Relaxed structures: P-3m1 CaMg2As2(10-11) on Pnma CsPbBr3(010)

4 cells of CaMg2As2(10-11) on 2 of CsPbBr3(010), with [1-210] along [100]; the film is strained by −1.1% and −2.8% in the plane and +1.3% along its normal. The learned potential PET-MAD placed the film on the substrate, for up to three pairs of terminations. DFT then relaxed up to 6 Å on each side of the interface, with the rest of the substrate held and the rest of the film rigid, and the same atoms of each slab alone.

The interface (48 As, 48 Br, 24 Ca, 16 Cs, 48 Mg and 16 Pb atoms), relaxed in r2SCAN+rVV10:
200
Lattice="0 8.429 0 -15.877 0 0 0 0 56" pbc="T T F"
Br -15.543 0.029 7.261
Br -7.605 0.029 7.261
Br -12.255 4.257 7.266
Br -4.316 4.257 7.266
Cs -7.968 3.66 7.548
Cs -0.029 3.66 7.548
Cs -11.866 7.874 7.549
Cs -3.928 7.874 7.549
Br -10.392 1.664 9.868
Br -2.453 1.664 9.868
Br -9.453 5.88 9.87
Br -1.514 5.88 9.87
Pb -11.917 4.213 10.189
Pb -3.979 4.213 10.189
Pb -15.866 8.424 10.185
Pb -7.927 8.424 10.185
Br -14.374 2.573 10.658
Br -6.435 2.573 10.658
Br -13.409 6.785 10.658
Br -5.47 6.785 10.658
Cs -12.086 0.582 13.22
Cs -4.148 0.582 13.22
Br -11.395 4.184 13.22
Br -3.457 4.184 13.22
Cs -15.698 4.796 13.22
Cs -7.76 4.796 13.22
Br -8.451 8.398 13.22
Br -0.513 8.398 13.22
Br -14.37 2.561 15.751
Br -6.432 2.561 15.751
Br -13.414 6.776 15.751
Br -5.476 6.776 15.751
Pb -7.939 0 16.159
Pb 0 0 16.159
Pb -11.908 4.215 16.159
Pb -3.969 4.215 16.159
Br -10.401 1.653 16.567
Br -2.463 1.653 16.567
Br -9.445 5.868 16.567
Br -1.507 5.868 16.567
Br -15.364 0.031 19.098
Br -7.426 0.031 19.098
Cs -8.117 3.633 19.098
Cs -0.179 3.633 19.098
Br -12.42 4.245 19.098
Br -4.482 4.245 19.098
Cs -11.729 7.847 19.098
Cs -3.791 7.847 19.098
Br -10.401 1.653 21.629
Br -2.463 1.653 21.629
Br -9.445 5.868 21.629
Br -1.507 5.868 21.629
Pb -7.939 0 22.038
Pb 0 0 22.038
Pb -11.908 4.215 22.038
Pb -3.969 4.215 22.038
Br -14.37 2.561 22.446
Br -6.432 2.561 22.446
Br -13.414 6.776 22.446
Br -5.476 6.776 22.446
Cs -11.967 0.41 24.867
Cs -4.008 0.632 24.9
Br -11.317 4.09 24.948
Cs -15.848 4.702 24.946
Cs -7.702 4.814 24.886
Br -0.368 0.023 25.011
Br -3.605 4.311 24.958
Br -8.35 8.406 25.032
Br -13.843 2.171 27.459
Br -5.621 7.052 27.461
Br -13.939 6.241 27.645
Br -6.315 2.638 27.655
Pb -11.689 4.127 27.947
Pb -3.966 4.65 27.965
Br -1.586 2.939 28.114
Br -10.529 1.402 28.213
Br -9.156 5.601 28.234
Br -2.179 6.925 28.178
Pb -0.113 0.425 28.309
Pb -8.103 8.343 28.302
Mg -13.336 1.295 30.105
Mg -5.439 7.465 30.148
Mg -5.858 3.096 30.173
Mg -13.754 5.611 30.158
As -4.261 1.168 30.912
As -12.24 3.509 30.875
As -4.341 5.223 30.866
As -12.206 7.562 30.936
Ca -2.077 3.23 31.106
As -15.829 1.143 31.21
Ca -10.11 1.257 31.233
Ca -10.016 5.494 31.161
Ca -2.158 7.44 31.186
As -7.904 7.585 31.241
As -8.056 3.272 31.502
As -0.097 5.43 31.471
Mg -14.628 3.356 32.135
Mg -6.711 5.362 32.145
Mg -14.587 7.521 32.237
Mg -6.651 1.195 32.257
Mg -3.854 1.18 33.491
Mg -11.765 3.357 33.496
Mg -3.833 5.362 33.492
Mg -11.801 7.537 33.507
As -2.499 3.273 34.246
As -2.52 7.5 34.24
As -10.461 1.218 34.255
As -10.436 5.449 34.258
Ca -0.393 1.185 34.546
Ca -8.327 3.311 34.516
Ca -0.387 5.405 34.498
Ca -8.331 7.538 34.55
As -14.143 3.287 34.749
As -6.22 1.188 34.84
As -6.206 5.425 34.753
As -14.167 7.525 34.835
Mg -12.825 1.194 35.541
Mg -4.886 3.301 35.541
Mg -12.825 5.408 35.541
Mg -4.886 7.516 35.541
Mg -10.021 1.208 36.858
Mg -2.082 3.315 36.858
Mg -10.021 5.423 36.858
Mg -2.082 7.53 36.858
As -0.765 1.21 37.617
As -8.703 3.317 37.617
As -0.765 5.424 37.617
As -8.703 7.532 37.617
Ca -6.586 1.199 37.878
Ca -14.525 3.306 37.878
Ca -6.586 5.413 37.878
Ca -14.525 7.52 37.878
As -12.406 1.191 38.142
As -4.467 3.299 38.142
As -12.406 5.406 38.142
As -4.467 7.513 38.142
Mg -3.151 1.194 38.903
Mg -11.09 3.301 38.903
Mg -3.151 5.408 38.903
Mg -11.09 7.516 38.903
Mg -0.347 1.208 40.22
Mg -8.285 3.315 40.22
Mg -0.347 5.423 40.22
Mg -8.285 7.53 40.22
As -6.968 1.21 40.979
As -14.907 3.317 40.979
As -6.968 5.424 40.979
As -14.907 7.532 40.979
Ca -12.79 1.199 41.239
Ca -4.851 3.306 41.239
Ca -12.79 5.413 41.239
Ca -4.851 7.52 41.239
As -2.732 1.191 41.504
As -10.671 3.299 41.504
As -2.732 5.406 41.504
As -10.671 7.513 41.504
Mg -9.355 1.194 42.265
Mg -1.416 3.301 42.265
Mg -9.355 5.408 42.265
Mg -1.416 7.516 42.265
Mg -6.55 1.208 43.581
Mg -14.489 3.315 43.581
Mg -6.55 5.423 43.581
Mg -14.489 7.53 43.581
As -13.156 1.206 44.288
As -5.218 3.313 44.288
As -13.156 5.42 44.288
As -5.218 7.528 44.288
Ca -3.109 1.201 44.592
Ca -11.047 3.308 44.592
Ca -3.109 5.415 44.592
Ca -11.047 7.523 44.592
As -8.916 1.202 44.876
As -0.978 3.309 44.876
As -8.916 5.417 44.876
As -0.978 7.524 44.876
Mg -15.508 1.204 45.634
Mg -7.569 3.312 45.634
Mg -15.508 5.419 45.634
Mg -7.569 7.526 45.634
Mg -12.663 1.202 46.87
Mg -4.725 3.309 46.87
Mg -12.663 5.416 46.87
Mg -4.725 7.523 46.87
As -3.458 1.201 47.718
As -11.396 3.308 47.718
As -3.458 5.415 47.718
As -11.396 7.523 47.718
Ca -9.334 1.201 47.897
Ca -1.396 3.309 47.897
Ca -9.334 5.416 47.897
Ca -1.396 7.523 47.897
As -15.118 1.202 48.258
As -7.18 3.309 48.258
As -15.118 5.417 48.258
As -7.18 7.524 48.258
Mg -5.823 1.204 48.756
Mg -13.762 3.311 48.756
Mg -5.823 5.418 48.756
Mg -13.762 7.526 48.756

The strained slab of P-3m1 CaMg2As2(10-11) alone (48 As, 24 Ca and 48 Mg atoms), relaxed in r2SCAN+rVV10:
120
Lattice="0 8.429 0 -15.877 0 0 0 0 32" pbc="T T F"
Mg -13.537 1.197 6.808
Mg -5.598 3.304 6.808
Mg -13.537 5.411 6.808
Mg -5.598 7.518 6.808
As -4.238 1.196 7.284
As -12.176 3.304 7.284
As -4.238 5.411 7.284
As -12.176 7.519 7.284
Ca -10.034 1.197 7.685
Ca -2.096 3.304 7.685
Ca -10.034 5.411 7.685
Ca -2.096 7.518 7.685
As -0.033 1.197 7.817
As -7.972 3.304 7.817
As -0.033 5.411 7.817
As -7.972 7.518 7.817
Mg -6.698 1.197 8.665
Mg -14.636 3.304 8.665
Mg -6.698 5.411 8.665
Mg -14.637 7.519 8.665
Mg -3.859 1.197 9.918
Mg -11.797 3.304 9.918
Mg -3.859 5.412 9.918
Mg -11.797 7.519 9.918
As -10.455 1.198 10.687
As -2.516 3.305 10.687
As -10.455 5.412 10.687
As -2.516 7.52 10.687
Ca -0.384 1.199 10.956
Ca -8.323 3.306 10.956
Ca -0.384 5.413 10.956
Ca -8.323 7.52 10.956
As -6.21 1.196 11.249
As -14.149 3.303 11.249
As -6.21 5.411 11.249
As -14.149 7.518 11.249
Mg -12.819 1.195 11.98
Mg -4.88 3.302 11.98
Mg -12.819 5.409 11.98
Mg -4.88 7.516 11.98
Mg -10.015 1.209 13.296
Mg -2.076 3.316 13.296
Mg -10.015 5.423 13.296
Mg -2.076 7.531 13.296
As -0.759 1.211 14.056
As -8.697 3.318 14.056
As -0.759 5.425 14.056
As -8.697 7.532 14.056
Ca -6.58 1.199 14.316
Ca -14.519 3.307 14.316
Ca -6.58 5.414 14.316
Ca -14.519 7.521 14.316
As -12.4 1.192 14.581
As -4.461 3.299 14.581
As -12.4 5.407 14.581
As -4.461 7.514 14.581
Mg -3.145 1.195 15.341
Mg -11.084 3.302 15.341
Mg -3.145 5.409 15.341
Mg -11.084 7.516 15.341
Mg -0.341 1.209 16.658
Mg -8.28 3.316 16.658
Mg -0.341 5.423 16.658
Mg -8.28 7.531 16.658
As -6.962 1.211 17.417
As -14.901 3.318 17.417
As -6.962 5.425 17.417
As -14.901 7.532 17.417
Ca -12.784 1.199 17.677
Ca -4.845 3.307 17.677
Ca -12.784 5.414 17.677
Ca -4.845 7.521 17.677
As -2.726 1.192 17.942
As -10.665 3.299 17.942
As -2.726 5.407 17.942
As -10.665 7.514 17.942
Mg -9.349 1.195 18.703
Mg -1.41 3.302 18.703
Mg -9.349 5.409 18.703
Mg -1.41 7.516 18.703
Mg -6.544 1.209 20.02
Mg -14.483 3.316 20.02
Mg -6.544 5.423 20.02
Mg -14.483 7.531 20.02
As -13.15 1.207 20.726
As -5.212 3.314 20.726
As -13.15 5.421 20.726
As -5.212 7.529 20.726
Ca -3.103 1.202 21.03
Ca -11.041 3.309 21.03
Ca -3.103 5.416 21.03
Ca -11.041 7.523 21.03
As -8.91 1.203 21.315
As -0.972 3.31 21.315
As -8.91 5.418 21.315
As -0.972 7.525 21.315
Mg -15.502 1.205 22.072
Mg -7.563 3.312 22.072
Mg -15.502 5.42 22.072
Mg -7.563 7.527 22.072
Mg -12.657 1.202 23.308
Mg -4.719 3.31 23.308
Mg -12.657 5.417 23.308
Mg -4.719 7.524 23.308
As -3.452 1.202 24.156
As -11.39 3.309 24.156
As -3.452 5.416 24.156
As -11.39 7.523 24.156
Ca -9.328 1.202 24.335
Ca -1.39 3.309 24.335
Ca -9.328 5.417 24.335
Ca -1.39 7.524 24.335
As -15.113 1.203 24.696
As -7.174 3.31 24.696
As -15.113 5.418 24.696
As -7.174 7.525 24.696
Mg -5.817 1.205 25.195
Mg -13.756 3.312 25.195
Mg -5.817 5.419 25.195
Mg -13.756 7.527 25.195

The interface (48 As, 48 Br, 24 Ca, 16 Cs, 48 Mg and 16 Pb atoms), relaxed in r2SCAN+rVV10:
200
Lattice="0 8.429 0 -15.877 0 0 0 0 56" pbc="T T F"
Br -14.372 2.503 7.091
Br -6.433 2.503 7.091
Br -13.4 6.724 7.091
Br -5.462 6.724 7.091
Pb -11.95 4.142 7.314
Pb -4.011 4.142 7.314
Pb -15.833 8.354 7.314
Pb -7.895 8.354 7.314
Br -10.271 1.722 7.873
Br -2.333 1.722 7.873
Br -9.568 5.936 7.879
Br -1.63 5.936 7.879
Br -15.362 0.004 10.14
Br -7.423 0.004 10.14
Br -12.42 4.221 10.144
Br -4.482 4.221 10.144
Cs -8.109 3.653 10.191
Cs -0.171 3.653 10.191
Cs -11.724 7.87 10.189
Cs -3.786 7.87 10.189
Br -10.401 1.653 12.736
Br -2.463 1.653 12.736
Br -9.445 5.868 12.736
Br -1.507 5.868 12.736
Pb -7.939 0 13.145
Pb 0 0 13.145
Pb -11.908 4.215 13.145
Pb -3.969 4.215 13.145
Br -14.37 2.561 13.553
Br -6.432 2.561 13.553
Br -13.414 6.776 13.553
Br -5.476 6.776 13.553
Cs -12.086 0.582 16.084
Cs -4.148 0.582 16.084
Br -11.395 4.184 16.084
Br -3.457 4.184 16.084
Cs -15.698 4.796 16.084
Cs -7.76 4.796 16.084
Br -8.451 8.398 16.084
Br -0.513 8.398 16.084
Br -14.37 2.561 18.615
Br -6.432 2.561 18.615
Br -13.414 6.776 18.615
Br -5.476 6.776 18.615
Pb -7.939 0 19.023
Pb 0 0 19.023
Pb -11.908 4.215 19.023
Pb -3.969 4.215 19.023
Br -10.401 1.653 19.431
Br -2.463 1.653 19.431
Br -9.445 5.868 19.431
Br -1.507 5.868 19.431
Br -15.364 0.031 21.962
Br -7.426 0.031 21.962
Cs -8.117 3.633 21.962
Cs -0.179 3.633 21.962
Br -12.42 4.245 21.962
Br -4.482 4.245 21.962
Cs -11.729 7.847 21.962
Cs -3.791 7.847 21.962
Br -1.624 5.878 24.351
Br -10.405 1.64 24.454
Br -9.538 5.911 24.516
Br -2.43 1.737 24.711
Pb -7.961 0.02 24.843
Pb -0.039 8.338 24.877
Pb -11.929 4.131 25.017
Pb -4.065 4.268 24.977
Br -14.305 2.375 25.231
Br -6.473 2.571 25.195
Br -5.49 6.846 25.209
Br -13.555 6.611 25.266
Cs -0.281 4.46 27.392
Cs -7.991 4.737 27.544
Cs -12.024 0.366 27.676
Br -8.329 0.177 27.816
Cs -4.151 0.53 27.786
Br -0.483 8.046 27.847
Br -11.578 3.903 27.948
Br -3.888 4.477 27.972
Mg -7.758 0.802 30.282
Mg -15.672 7.294 30.295
Mg -15.478 2.934 30.735
As -14.145 0.828 31.036
As -6.299 2.867 30.986
Mg -7.489 5.085 30.957
As -14.272 5.16 30.959
As -6.233 7.248 31.031
Ca -4.081 5.034 31.13
Ca -12.041 3.056 31.253
As -10.09 0.855 31.501
As -2.028 2.943 31.54
Ca -12.084 7.142 31.527
As -2.118 7.203 31.524
Ca -4.143 0.875 31.599
As -9.947 5.097 31.608
Mg -0.78 0.799 32.404
Mg -8.762 2.865 32.382
Mg -0.814 5.144 32.351
Mg -8.74 7.289 32.409
Mg -5.91 2.973 33.636
Mg -13.865 5.072 33.626
Mg -13.808 0.879 33.655
Mg -5.876 7.162 33.651
As -12.497 2.992 34.404
As -4.557 5.059 34.4
As -12.506 7.174 34.442
As -4.564 0.866 34.461
Ca -10.389 0.871 34.699
Ca -2.418 2.979 34.673
Ca -10.352 5.073 34.678
Ca -2.439 7.169 34.685
As -0.309 0.854 34.979
As -8.257 2.956 34.973
As -0.32 5.077 34.961
As -8.25 7.191 34.983
Mg -6.926 0.857 35.715
Mg -14.865 2.964 35.715
Mg -6.926 5.071 35.715
Mg -14.865 7.179 35.715
Mg -4.122 0.871 37.032
Mg -12.061 2.978 37.032
Mg -4.122 5.086 37.032
Mg -12.061 7.193 37.032
As -10.743 0.873 37.791
As -2.805 2.98 37.791
As -10.743 5.087 37.791
As -2.805 7.195 37.791
Ca -0.688 0.862 38.051
Ca -8.626 2.969 38.051
Ca -0.688 5.076 38.051
Ca -8.626 7.184 38.051
As -6.507 0.854 38.316
As -14.446 2.962 38.316
As -6.507 5.069 38.316
As -14.446 7.176 38.316
Mg -13.13 0.857 39.077
Mg -5.191 2.964 39.077
Mg -13.13 5.071 39.077
Mg -5.191 7.179 39.077
Mg -10.326 0.871 40.393
Mg -2.387 2.978 40.393
Mg -10.326 5.086 40.393
Mg -2.387 7.193 40.393
As -1.07 0.873 41.152
As -9.008 2.98 41.152
As -1.07 5.087 41.152
As -9.008 7.195 41.152
Ca -6.891 0.862 41.413
Ca -14.83 2.969 41.413
Ca -6.891 5.076 41.413
Ca -14.83 7.184 41.413
As -12.711 0.854 41.678
As -4.772 2.962 41.678
As -12.711 5.069 41.678
As -4.772 7.176 41.678
Mg -3.456 0.857 42.438
Mg -11.395 2.964 42.438
Mg -3.456 5.071 42.438
Mg -11.395 7.179 42.438
Mg -0.652 0.871 43.755
Mg -8.591 2.978 43.755
Mg -0.652 5.086 43.755
Mg -8.591 7.193 43.755
As -7.258 0.869 44.461
As -15.196 2.976 44.461
As -7.258 5.083 44.461
As -15.196 7.191 44.461
Ca -13.087 0.864 44.766
Ca -5.149 2.971 44.766
Ca -13.087 5.079 44.766
Ca -5.149 7.186 44.766
As -3.018 0.865 45.05
As -10.956 2.973 45.05
As -3.018 5.08 45.05
As -10.956 7.187 45.05
Mg -9.609 0.867 45.807
Mg -1.671 2.975 45.807
Mg -9.609 5.082 45.807
Mg -1.671 7.189 45.807
Mg -6.765 0.865 47.044
Mg -14.703 2.972 47.044
Mg -6.765 5.079 47.044
Mg -14.703 7.186 47.044
As -13.436 0.864 47.891
As -5.498 2.971 47.891
As -13.436 5.079 47.891
As -5.498 7.186 47.891
Ca -3.436 0.865 48.071
Ca -11.374 2.972 48.071
Ca -3.436 5.079 48.071
Ca -11.374 7.186 48.071
As -9.22 0.865 48.431
As -1.282 2.973 48.431
As -9.22 5.08 48.431
As -1.282 7.187 48.431
Mg -15.802 0.867 48.93
Mg -7.863 2.974 48.93
Mg -15.802 5.082 48.93
Mg -7.863 7.189 48.93
